Relaxed structures from a DFT study of interstitial H in amorphous In-Ga-Zn oxide (In:Ga:Zn = 2:2:1)

They can include metastable forms and reference structures, such as a clean host or a free molecule. Learned potentials proposed many of the starting structures, and made any amorphous part.

A periodic cell (Ga28HIn28O98Zn14, charge +1), relaxed in HSE06:
169
Lattice="12.8371 0 0 0 12.8371 0 0 0 12.8371" pbc="T T T"
O 6.806 9.434 0.023
O 6.192 1.495 0.299
O 0.297 0.127 0.418
Ga 7.823 0.655 0.387
O 4.695 11.478 0.354
O 9.218 1.77 0.614
O 2.545 5.066 0.582
Ga 11.595 11.941 0.563
In 5.706 3.513 0.683
O 6.688 6.648 0.678
Ga 11.173 8.782 0.67
Ga 1.322 9.947 0.788
Ga 2.54 3.268 1.081
In 0.958 6.411 1.072
In 8.2 10.638 1.076
O 9.337 4.964 1.198
O 1.976 8.317 1.23
O 9.423 8.948 1.17
O 12.337 10.209 1.256
O 12.499 4.664 1.476
O 3.292 0.686 1.567
In 5.566 8.155 1.606
O 11.888 7.401 1.667
Ga 7.719 5.63 1.799
O 2.092 11.246 1.838
Ga 1.426 0.365 1.894
O 10.375 12.03 1.878
O 7.48 12.406 1.903
Zn 10.9 5.749 1.98
Ga 3.922 11.271 2.039
In 9.302 3.008 2.235
O 7.066 3.925 2.168
O 1.452 2.382 2.311
O 4.197 3.475 2.36
O 11.265 2.411 2.618
O 4.386 9.538 2.726
O 7.192 9.469 2.711
Ga 12.801 3.361 2.823
O 4.328 6.72 2.757
In 4.406 1.397 3.16
O 1.22 6.576 3.193
O 7.806 6.692 3.247
In 2.742 8.074 3.156
In 8.95 8.348 3.174
Zn 12.394 10.713 3.195
O 0.29 12.807 3.299
In 10.929 0.476 3.383
Ga 4.195 5.028 3.476
O 4.727 12.053 3.546
Ga 7.491 0.219 3.634
O 6.352 1.732 3.738
O 9.002 1.271 3.76
O 10.737 9.178 3.758
O 10.6 6.27 3.879
In 12.281 7.638 3.948
O 0.77 9.391 3.99
Ga 6.901 3.515 4.125
O 8.767 3.957 4.087
In 5.926 10.308 4.181
O 5.744 4.893 4.477
O 0.026 3.981 4.555
O 2.919 4.613 4.726
O 11.415 11.57 4.672
O 7.41 11.658 4.831
Zn 1.244 5.549 4.911
Zn 6.728 6.511 4.855
O 3.488 1.287 4.964
Ga 9.823 5.212 5.172
O 6.069 8.29 5.247
O 3.022 8.464 5.193
Ga 10.369 10.175 5.305
In 0.386 0.023 5.428
O 8.645 8.757 5.428
O 11.336 1.264 5.454
Zn 9.123 2.347 5.475
H 7.66 8.76 5.544
Ga 1.669 9.677 5.557
O 0.415 7.075 5.727
O 1.969 11.535 5.755
In 2.712 2.94 5.911
Ga 12.206 2.95 5.992
O 7.101 3.095 6.018
In 3.958 12.389 5.97
O 10.416 3.719 6.132
O 8.263 5.997 6.125
O 0.964 1.886 6.177
Ga 4.551 8.594 6.173
O 4.733 10.467 6.182
O 10.985 8.923 6.542
O 9.703 11.3 6.691
Ga 10.57 0.182 6.808
O 8.741 0.939 6.815
O 10.738 6.299 6.817
Ga 9.435 7.615 6.751
O 5.868 0.121 6.879
Ga 6.093 1.897 7.016
In 7.671 11.854 7.037
O 12.324 12.104 7.314
O 4.343 2.433 7.38
O 1.305 9.504 7.36
In 12.449 7.599 7.526
O 2.514 4.24 7.633
In 7.453 4.582 7.556
O 12.539 3.763 7.691
O 4.192 8.187 7.924
Zn 11.161 10.387 7.917
O 6.768 10.152 7.973
Zn 1.417 11.488 7.965
O 5.583 5.328 8.123
O 3.384 12.266 8.126
In 10.83 4.726 8.236
O 10.851 1.245 8.332
Ga 4.233 4.105 8.297
O 8.877 7.868 8.45
Ga 2.43 8.523 8.514
O 6.845 2.597 8.565
In 4.749 10.539 8.551
Ga 1.179 3.509 8.716
O 9.036 3.985 8.732
In 8.856 1.701 8.841
O 1.305 7.156 8.777
O 11.8 8.938 9.104
Ga 7.607 9.035 9.14
In 3.587 1.208 9.332
O 8.222 12.32 9.256
Ga 11.876 0.096 9.35
O 1.589 1.856 9.39
Zn 5.052 6.822 9.369
O 11.661 6.235 9.478
O 10.773 11.431 9.511
O 3.039 9.848 9.607
O 0.592 11.872 9.773
O 4.208 3.347 9.972
O 6.415 7.974 10.07
O 1.131 4.56 10.229
Ga 0.54 6.306 10.229
In 10.28 7.768 10.182
O 5.357 0.925 10.526
O 8.755 9.544 10.521
O 5.484 10.903 10.478
Zn 6.739 12.384 10.459
In 6.441 2.734 10.619
O 3.72 6.265 10.627
Zn 2.321 11.231 10.74
Ga 9.298 11.352 10.678
O 8.381 1.82 10.829
In 12.252 10.192 10.771
O 11.74 1.064 10.945
O 2.795 0.201 11.207
O 9.018 6.585 11.335
In 0.913 1.154 11.402
In 2.939 4.462 11.358
Zn 10.151 2.013 11.685
O 10.725 3.853 11.664
O 1.123 6.906 11.833
O 11.46 8.486 11.757
O 1.223 10.133 11.838
Zn 9.031 4.745 11.934
Zn 2.974 7.571 11.894
In 7.444 7.717 11.862
O 6.942 4.197 11.952
O 10.759 11.184 11.995
Ga 5.238 10.085 12.073
O 8.065 11.994 12.096
O 1.237 2.918 12.427
In 4.374 0.643 12.505
Zn 12.374 3.788 12.495
O 3.905 2.873 12.614
O 4.377 8.582 12.636

A periodic cell (Ga28HIn28O98Zn14, charge -1), relaxed in r2SCAN:
169
Lattice="12.8371 0 0 0 12.8371 0 0 0 12.8371" pbc="T T T"
O 6.833 9.377 0.113
O 6.22 1.549 0.216
O 0.299 0.142 0.394
Ga 7.836 0.663 0.35
O 4.747 11.453 0.377
O 9.235 1.774 0.563
O 2.566 5.06 0.581
Ga 11.582 11.947 0.576
In 5.709 3.585 0.665
O 6.572 6.505 0.668
Ga 10.927 8.684 0.723
Ga 1.253 9.923 0.805
H 9.762 10.004 0.76
Ga 2.552 3.243 1.074
O 9.299 4.862 1.144
In 0.99 6.417 1.06
O 9.379 7.67 1.246
O 2.019 8.331 1.232
O 12.274 10.232 1.227
In 8.174 10.662 1.16
O 12.434 4.724 1.402
O 3.264 0.775 1.513
O 12.023 7.463 1.638
In 5.537 8.056 1.638
Ga 7.765 5.668 1.802
Zn 10.755 5.97 1.753
O 2.125 11.251 1.78
Ga 1.429 0.372 1.865
O 10.346 12.158 1.852
O 7.406 12.457 1.891
Ga 3.952 11.184 2.055
In 9.28 2.998 2.211
O 7.051 3.93 2.186
O 1.411 2.432 2.305
O 4.18 3.458 2.351
O 11.25 2.442 2.591
Ga 12.755 3.446 2.76
O 4.266 6.709 2.808
O 4.441 9.493 2.777
O 7.329 9.454 2.763
In 4.378 1.365 3.16
O 1.246 6.536 3.19
In 2.686 8.132 3.23
Zn 12.339 10.695 3.173
O 7.604 6.654 3.299
In 8.99 8.186 3.319
O 0.313 12.828 3.273
In 10.937 0.521 3.382
Ga 4.133 5.002 3.466
Ga 7.469 0.222 3.64
O 10.816 9.233 3.579
O 4.708 12.025 3.56
O 8.969 1.299 3.743
O 6.312 1.72 3.775
O 10.486 6.348 3.817
In 12.288 7.638 3.871
O 0.811 9.386 3.884
Ga 6.87 3.514 4.114
O 8.745 3.963 4.087
In 6.024 10.179 4.273
O 12.764 4.04 4.511
O 5.634 4.801 4.543
O 11.384 11.639 4.643
O 2.857 4.571 4.707
O 7.426 11.654 4.832
Zn 1.218 5.528 4.905
Zn 6.522 6.48 4.867
O 3.408 1.225 4.954
Ga 9.767 5.242 5.097
O 5.881 8.209 5.238
O 2.821 8.459 5.3
Ga 10.486 10.083 5.282
In 0.405 0.06 5.394
O 11.298 1.337 5.436
Zn 9.12 2.364 5.467
O 9.032 8.798 5.463
O 0.352 7.011 5.699
Ga 1.317 9.614 5.671
O 1.886 11.485 5.762
In 2.727 2.921 5.918
In 3.926 12.29 5.901
Ga 12.18 3.002 5.965
O 7.107 3.069 6.011
O 10.382 3.816 6.14
O 8.146 5.958 6.102
O 0.933 1.944 6.161
Ga 4.391 8.576 6.188
O 11.982 9.415 6.25
O 4.756 10.424 6.201
Ga 9.073 7.511 6.744
O 9.79 11.253 6.709
Ga 10.567 0.183 6.766
O 8.73 0.912 6.764
O 10.63 6.487 6.836
O 5.857 0.071 6.854
Ga 6.095 1.842 6.984
In 7.713 11.795 7.021
O 12.405 12.27 7.35
O 4.354 2.438 7.361
In 12.411 7.638 7.492
O 1.482 9.587 7.541
O 2.511 4.253 7.633
In 7.404 4.533 7.577
O 12.53 3.836 7.655
Zn 11.359 10.474 7.831
O 4.224 8.195 7.99
O 6.773 10.15 8.015
Zn 1.457 11.539 7.975
O 3.399 12.219 8.135
In 10.792 4.794 8.191
O 5.568 5.35 8.155
O 10.837 1.301 8.268
Ga 4.225 4.114 8.303
O 8.765 7.874 8.475
O 6.83 2.556 8.553
In 4.748 10.493 8.579
Ga 1.156 3.508 8.692
O 9.02 3.998 8.736
Ga 2.473 8.495 8.654
In 8.859 1.695 8.817
O 1.278 7.152 8.752
O 11.71 8.951 9.05
O 8.238 12.343 9.231
Ga 11.911 0.148 9.277
In 3.598 1.188 9.31
O 1.593 1.845 9.337
Ga 7.559 9.067 9.251
Zn 5.103 6.845 9.447
O 10.803 11.472 9.418
O 11.645 6.25 9.469
O 3.151 9.731 9.833
O 0.622 11.89 9.802
O 4.207 3.334 9.966
O 1.105 4.547 10.218
Ga 0.526 6.299 10.207
In 10.244 7.782 10.151
O 6.422 7.989 10.231
O 5.363 0.883 10.495
O 8.79 9.593 10.544
O 5.563 10.858 10.498
Zn 6.763 12.363 10.457
In 6.44 2.694 10.635
O 3.675 6.297 10.597
Ga 9.338 11.411 10.642
O 11.782 1.185 10.83
O 8.409 1.836 10.816
In 12.215 10.22 10.765
Zn 2.323 11.192 10.778
O 2.819 0.175 11.199
O 8.999 6.491 11.207
In 0.927 1.13 11.381
In 2.929 4.47 11.353
O 10.742 3.863 11.608
Zn 10.191 2.009 11.658
O 1.116 6.931 11.8
O 11.327 8.563 11.78
O 1.19 10.086 11.837
O 6.956 4.214 11.901
Zn 9.009 4.674 11.883
Zn 2.944 7.655 11.86
O 10.832 11.433 11.866
In 7.57 7.653 12.021
Ga 5.286 10.031 12.085
O 8.038 12.014 12.059
O 1.26 2.921 12.398
In 4.402 0.623 12.503
Zn 12.388 3.799 12.453
O 3.928 2.891 12.587
O 4.382 8.561 12.664

A periodic cell (Ga28HIn28O98Zn14, charge -1), relaxed in HSE06:
169
Lattice="12.8371 0 0 0 12.8371 0 0 0 12.8371" pbc="T T T"
O 6.808 9.355 0.069
O 6.197 1.493 0.285
O 0.323 0.146 0.387
Ga 7.821 0.619 0.378
O 4.725 11.447 0.373
O 9.207 1.744 0.573
O 2.573 5.065 0.565
Ga 11.609 11.95 0.557
In 5.712 3.525 0.676
O 6.588 6.538 0.698
Ga 10.965 8.682 0.737
Ga 1.252 9.913 0.797
H 9.754 10.064 0.801
Ga 2.555 3.259 1.068
In 1.001 6.417 1.07
In 8.131 10.586 1.135
O 9.298 4.871 1.167
O 2.029 8.329 1.23
O 12.273 10.211 1.206
O 9.447 7.702 1.309
O 12.448 4.737 1.418
O 3.276 0.738 1.541
In 5.507 8.071 1.62
O 12.063 7.466 1.654
Ga 7.758 5.662 1.818
Zn 10.753 5.998 1.788
O 2.11 11.243 1.773
Ga 1.43 0.369 1.871
O 10.468 12.156 1.901
O 7.452 12.392 1.904
Ga 3.931 11.197 2.055
In 9.283 2.987 2.192
O 7.043 3.93 2.176
O 1.413 2.44 2.278
O 4.181 3.453 2.356
O 11.248 2.472 2.607
O 7.287 9.4 2.748
Ga 12.767 3.454 2.764
O 4.275 6.711 2.805
O 4.427 9.499 2.757
In 4.395 1.352 3.162
O 1.267 6.549 3.193
In 2.692 8.132 3.217
Zn 12.284 10.708 3.157
O 0.335 0.026 3.299
O 7.702 6.604 3.344
In 8.999 8.201 3.334
In 10.97 0.554 3.4
Ga 4.146 5.001 3.467
Ga 7.494 0.2 3.638
O 10.82 9.241 3.603
O 4.704 12.008 3.562
O 8.984 1.28 3.735
O 6.332 1.702 3.739
O 10.526 6.346 3.842
In 12.307 7.655 3.877
O 0.798 9.412 3.881
Ga 6.868 3.497 4.101
O 8.74 3.924 4.067
In 6.008 10.182 4.252
O 12.812 4.029 4.514
O 5.661 4.813 4.519
O 2.884 4.576 4.722
O 11.391 11.664 4.665
O 7.405 11.639 4.831
Zn 1.234 5.541 4.904
Zn 6.54 6.5 4.854
O 3.462 1.24 4.965
Ga 9.731 5.223 5.043
O 5.871 8.225 5.225
O 2.838 8.496 5.265
Ga 10.488 10.099 5.293
In 0.396 0.057 5.407
O 11.29 1.359 5.456
Zn 9.146 2.357 5.459
O 9.044 8.793 5.468
Ga 1.346 9.642 5.64
O 0.372 7.039 5.694
O 1.896 11.51 5.776
In 2.727 2.916 5.909
In 3.934 12.304 5.918
Ga 12.19 3.013 5.962
O 7.095 3.065 6.001
O 0.942 1.94 6.145
O 10.399 3.852 6.108
O 8.186 5.954 6.105
Ga 4.389 8.59 6.181
O 4.737 10.434 6.223
O 11.957 9.433 6.266
Ga 9.112 7.509 6.749
O 9.775 11.265 6.709
O 5.868 0.078 6.849
Ga 10.57 0.184 6.778
O 8.732 0.92 6.767
O 10.68 6.539 6.907
Ga 6.092 1.846 6.987
In 7.71 11.806 7.021
O 12.393 12.278 7.349
O 4.352 2.427 7.364
In 12.43 7.69 7.476
O 1.464 9.578 7.506
O 2.514 4.234 7.622
In 7.414 4.523 7.553
O 12.518 3.816 7.666
Zn 11.338 10.476 7.846
O 4.19 8.161 7.962
O 6.759 10.173 8.019
Zn 1.453 11.537 7.965
O 5.576 5.319 8.133
O 3.406 12.244 8.138
In 10.805 4.825 8.176
O 10.822 1.278 8.292
Ga 4.226 4.094 8.294
O 6.832 2.565 8.546
O 8.757 7.872 8.472
Ga 2.457 8.504 8.625
In 4.741 10.519 8.572
Ga 1.158 3.509 8.687
O 9.038 3.996 8.679
In 8.856 1.7 8.808
O 1.243 7.181 8.773
O 11.695 8.941 9.067
Ga 7.558 9.071 9.224
O 8.229 12.349 9.23
Ga 11.901 0.135 9.295
In 3.594 1.193 9.327
O 1.602 1.856 9.35
Zn 5.071 6.832 9.385
O 10.793 11.466 9.431
O 11.608 6.208 9.558
O 3.134 9.761 9.774
O 0.608 11.869 9.782
O 4.204 3.331 9.962
O 1.132 4.564 10.195
Ga 0.504 6.298 10.218
In 10.227 7.772 10.162
O 6.392 7.987 10.168
O 5.359 0.904 10.516
O 8.772 9.595 10.521
O 5.529 10.874 10.494
Zn 6.753 12.368 10.459
In 6.444 2.703 10.615
O 3.695 6.268 10.599
Ga 9.322 11.402 10.641
O 11.791 1.17 10.845
O 8.402 1.855 10.794
In 12.195 10.208 10.77
Zn 2.293 11.196 10.765
O 2.809 0.182 11.201
O 8.955 6.509 11.225
In 2.928 4.457 11.344
In 0.93 1.154 11.385
Zn 10.173 1.994 11.659
O 10.727 3.837 11.664
O 1.111 6.913 11.81
O 11.297 8.57 11.785
O 1.17 10.09 11.832
O 6.925 4.188 11.919
Zn 9.023 4.7 11.913
Zn 2.953 7.601 11.861
In 7.451 7.612 11.948
O 10.826 11.434 11.867
Ga 5.259 10.041 12.075
O 8.021 12.006 12.051
O 1.261 2.94 12.384
In 4.385 0.618 12.509
Zn 12.382 3.808 12.486
O 3.923 2.875 12.596
O 4.383 8.549 12.639

A periodic cell (Ga28HIn28O98Zn14, charge -1), relaxed in r2SCAN:
169
Lattice="12.8371 0 0 0 12.8371 0 0 0 12.8371" pbc="T T T"
O 6.24 1.542 0.216
Ga 7.852 0.649 0.285
O 0.282 0.13 0.392
O 4.791 11.376 0.354
O 2.576 5.045 0.543
O 9.317 1.664 0.568
Ga 11.588 11.936 0.565
In 5.705 3.581 0.674
Ga 11.115 8.783 0.705
O 6.442 6.41 0.834
Ga 1.281 9.942 0.79
In 8.041 10.541 0.93
Ga 2.566 3.234 1.019
In 1.014 6.433 1.019
O 9.351 4.944 1.189
O 2.031 8.338 1.173
O 12.308 10.195 1.234
O 12.526 4.674 1.386
O 9.437 9.056 1.37
O 3.306 0.741 1.489
O 11.89 7.399 1.637
In 5.38 8.042 1.728
O 2.119 11.293 1.73
O 7.519 12.381 1.803
Ga 1.446 0.37 1.851
Ga 7.758 5.608 1.865
Zn 10.925 5.742 1.94
Ga 3.94 11.196 2.031
O 10.508 11.972 1.995
O 7.146 3.84 2.142
In 9.296 2.959 2.175
O 1.486 2.425 2.286
O 4.224 3.464 2.341
O 6.909 9.429 2.459
O 11.276 2.453 2.564
Ga 12.822 3.394 2.764
O 4.133 6.714 2.8
O 4.233 9.508 2.809
In 4.407 1.352 3.142
O 1.183 6.528 3.153
In 2.564 8.167 3.233
Zn 12.169 10.622 3.185
O 0.345 0.13 3.284
O 7.892 6.716 3.258
In 8.829 8.58 3.344
In 11.001 0.528 3.397
Ga 4.166 5.017 3.452
O 4.752 12.03 3.499
Ga 7.513 0.172 3.552
O 9.008 1.256 3.691
O 6.362 1.685 3.717
O 0.787 9.394 3.825
O 10.651 6.198 3.851
In 12.277 7.619 3.94
O 10.788 9.178 3.955
Ga 6.895 3.47 4.102
O 8.772 3.904 4.089
In 5.955 10.179 4.224
O 5.779 4.905 4.355
O 12.828 4.012 4.496
O 2.93 4.597 4.731
O 11.528 11.676 4.722
Zn 6.695 6.561 4.784
O 7.417 11.626 4.763
Zn 1.254 5.523 4.886
H 8.11 9.024 4.888
O 3.477 1.233 4.955
Ga 9.799 5.185 5.075
O 5.752 8.153 5.105
O 2.711 8.411 5.314
In 0.455 0.099 5.389
O 11.281 1.402 5.439
Zn 9.187 2.332 5.433
Ga 10.773 10.161 5.594
O 0.317 6.923 5.724
Ga 1.326 9.689 5.675
O 1.929 11.521 5.696
In 2.758 2.922 5.903
In 3.93 12.287 5.936
Ga 12.208 3.037 5.973
O 7.024 3.117 5.999
O 0.966 1.984 6.14
O 8.249 5.985 6.07
Ga 4.31 8.555 6.111
O 4.744 10.393 6.137
O 10.401 3.816 6.175
O 12.371 9.535 6.316
O 9.656 9.03 6.694
O 5.868 0.061 6.841
Ga 10.643 0.289 6.831
O 8.691 0.995 6.771
O 9.843 11.454 6.755
In 7.717 11.817 6.945
Ga 6.116 1.833 6.983
O 10.752 6.399 7.046
Ga 9.182 7.34 7.019
O 4.344 2.357 7.389
O 12.513 12.514 7.396
In 12.388 7.748 7.452
O 2.548 4.24 7.633
In 7.445 4.547 7.559
O 1.792 9.7 7.579
O 12.563 3.796 7.697
O 4.191 8.193 7.934
O 5.562 5.314 8.03
O 6.772 10.117 7.965
Zn 1.363 11.547 7.972
O 3.413 12.144 8.164
O 10.804 1.375 8.347
Ga 4.261 4.049 8.283
In 10.847 4.71 8.32
Zn 10.22 10.097 8.277
In 4.704 10.379 8.538
O 6.809 2.586 8.555
Ga 1.209 3.492 8.704
O 8.499 7.378 8.705
Ga 2.445 8.443 8.7
In 8.813 1.714 8.832
O 9.008 4.001 8.779
O 1.151 7.184 8.774
O 11.535 8.843 9.088
Ga 7.515 8.928 9.143
Ga 11.961 0.158 9.227
Zn 4.996 6.794 9.205
O 8.22 12.378 9.187
In 3.616 1.121 9.306
O 1.635 1.827 9.356
O 10.818 11.521 9.484
O 11.524 6.073 9.798
O 0.631 11.859 9.84
O 4.256 3.358 9.976
O 8.953 9.681 10.041
O 6.199 8.025 10.072
O 3.163 9.452 10.069
O 1.143 4.555 10.215
Ga 0.461 6.283 10.249
In 10.14 7.633 10.306
Zn 6.699 12.332 10.33
O 5.405 10.924 10.435
O 5.372 0.902 10.496
O 3.726 6.309 10.549
In 6.419 2.731 10.641
Ga 9.308 11.475 10.634
In 12.164 10.193 10.703
Zn 2.336 11.102 10.744
O 11.789 1.098 10.857
O 8.375 1.831 10.859
O 2.844 0.095 11.195
In 2.969 4.508 11.328
In 0.954 1.059 11.369
O 8.83 6.589 11.543
Zn 10.203 1.968 11.629
O 10.722 3.82 11.671
Zn 2.967 7.793 11.675
O 1.165 6.951 11.78
O 11.333 8.524 11.775
O 1.111 10.112 11.834
O 6.922 4.292 11.897
Zn 9.051 4.717 11.942
In 6.94 7.294 11.856
Ga 5.325 9.994 12.002
O 10.684 11.235 11.997
O 7.997 11.982 11.985
O 1.265 2.861 12.378
Zn 12.41 3.739 12.437
In 4.43 0.578 12.487
O 7.005 9.334 12.451
O 3.947 2.874 12.564
O 4.548 8.43 12.607

A periodic cell (Ga28HIn28O98Zn14, charge -1), relaxed in HSE06:
169
Lattice="12.8371 0 0 0 12.8371 0 0 0 12.8371" pbc="T T T"
Ga 7.847 0.621 0.321
O 6.222 1.481 0.279
O 4.771 11.375 0.336
O 0.299 0.138 0.387
O 2.569 5.052 0.533
O 9.29 1.665 0.577
Ga 11.62 11.925 0.551
In 5.715 3.511 0.692
Ga 11.101 8.773 0.693
O 6.485 6.471 0.835
Ga 1.279 9.923 0.763
In 7.998 10.516 0.925
Ga 2.574 3.251 1.022
In 0.986 6.417 1.042
O 9.34 4.939 1.214
O 2.02 8.314 1.157
O 12.312 10.169 1.194
O 12.525 4.671 1.406
O 9.431 9.085 1.372
O 3.311 0.714 1.514
O 11.869 7.395 1.631
In 5.352 8.048 1.713
O 2.106 11.277 1.706
O 7.571 12.345 1.83
Ga 1.448 0.364 1.855
Ga 7.747 5.612 1.876
Zn 10.919 5.738 1.963
Ga 3.925 11.194 2.013
O 10.618 11.96 2.031
O 7.138 3.85 2.147
In 9.289 2.952 2.179
O 1.484 2.432 2.256
O 4.23 3.456 2.348
O 6.881 9.415 2.452
O 11.266 2.468 2.579
Ga 12.827 3.384 2.77
O 4.125 6.711 2.787
O 4.212 9.504 2.785
In 4.424 1.324 3.147
O 1.171 6.547 3.157
In 2.554 8.172 3.22
Zn 12.098 10.61 3.154
O 0.368 0.19 3.308
O 7.943 6.704 3.276
In 8.813 8.595 3.333
In 11.028 0.547 3.408
Ga 4.175 5.016 3.453
O 4.759 12.012 3.471
Ga 7.53 0.165 3.568
O 9.025 1.244 3.687
O 6.376 1.681 3.697
O 0.765 9.398 3.804
O 10.684 6.181 3.871
In 12.274 7.63 3.96
O 10.77 9.172 3.953
Ga 6.886 3.468 4.106
O 8.761 3.884 4.092
In 5.935 10.19 4.211
O 5.796 4.926 4.34
O 0.026 3.995 4.498
O 2.945 4.589 4.732
O 11.533 11.686 4.725
Zn 6.705 6.59 4.779
O 7.39 11.628 4.776
Zn 1.262 5.527 4.88
H 8.099 9.062 4.861
O 3.532 1.234 4.972
Ga 9.776 5.18 5.053
O 5.742 8.176 5.097
O 2.718 8.45 5.282
In 0.452 0.092 5.396
Zn 9.218 2.326 5.431
O 11.276 1.41 5.453
Ga 1.312 9.7 5.646
Ga 10.759 10.17 5.586
O 0.335 6.938 5.727
O 1.928 11.53 5.706
In 2.766 2.913 5.894
Ga 12.222 3.035 5.969
O 6.99 3.126 6.002
In 3.924 12.296 5.976
O 0.98 1.976 6.127
O 8.268 5.992 6.081
Ga 4.303 8.572 6.11
O 4.733 10.408 6.147
O 10.423 3.84 6.15
O 12.352 9.529 6.285
O 9.631 9.043 6.677
O 9.829 11.461 6.747
Ga 10.648 0.282 6.838
O 8.684 1.005 6.771
O 5.875 0.065 6.856
Ga 6.112 1.835 6.994
Ga 9.208 7.348 7.025
In 7.713 11.823 6.951
O 10.786 6.44 7.082
O 4.343 2.351 7.402
O 12.505 12.52 7.392
In 7.437 4.546 7.547
In 12.427 7.78 7.452
O 2.554 4.222 7.617
O 1.733 9.676 7.55
O 12.555 3.769 7.701
O 4.177 8.169 7.917
O 6.768 10.12 7.967
Zn 1.354 11.532 7.961
O 5.566 5.299 8.059
O 3.418 12.169 8.162
Ga 4.26 4.038 8.284
In 10.857 4.729 8.291
Zn 10.21 10.086 8.272
O 10.79 1.349 8.359
In 4.716 10.41 8.544
O 6.811 2.595 8.556
Ga 1.214 3.488 8.69
O 9.022 4 8.717
O 8.519 7.4 8.704
Ga 2.455 8.478 8.689
In 8.812 1.719 8.819
O 1.155 7.226 8.809
O 11.533 8.838 9.084
Ga 7.51 8.933 9.144
Ga 11.953 0.143 9.235
Zn 4.975 6.797 9.223
O 8.226 12.384 9.194
In 3.615 1.128 9.318
O 1.647 1.836 9.363
O 10.817 11.505 9.48
O 11.529 6.048 9.809
O 0.618 11.845 9.824
O 4.25 3.356 9.978
O 3.205 9.573 9.959
O 8.944 9.684 10.042
O 6.22 7.998 10.079
O 1.172 4.566 10.183
Ga 0.466 6.276 10.245
In 10.152 7.614 10.283
O 5.455 10.926 10.429
Zn 6.716 12.361 10.356
O 5.367 0.919 10.517
In 6.421 2.737 10.625
O 3.72 6.29 10.587
Ga 9.309 11.469 10.628
In 12.155 10.185 10.697
Zn 2.312 11.125 10.733
O 8.37 1.843 10.834
O 11.799 1.096 10.855
O 2.832 0.117 11.199
In 2.961 4.478 11.327
In 0.953 1.087 11.367
O 8.843 6.576 11.524
Zn 10.19 1.959 11.628
O 10.716 3.8 11.714
O 1.123 6.914 11.807
Zn 2.955 7.666 11.806
O 11.294 8.537 11.76
O 1.113 10.081 11.805
O 6.903 4.244 11.93
In 6.99 7.32 11.859
Zn 9.058 4.716 11.974
Ga 5.298 9.996 11.979
O 10.704 11.264 11.981
O 8.013 11.979 12.001
O 1.273 2.884 12.359
O 6.975 9.337 12.445
In 4.412 0.574 12.494
Zn 12.407 3.744 12.464
O 3.947 2.86 12.58
O 4.517 8.452 12.612
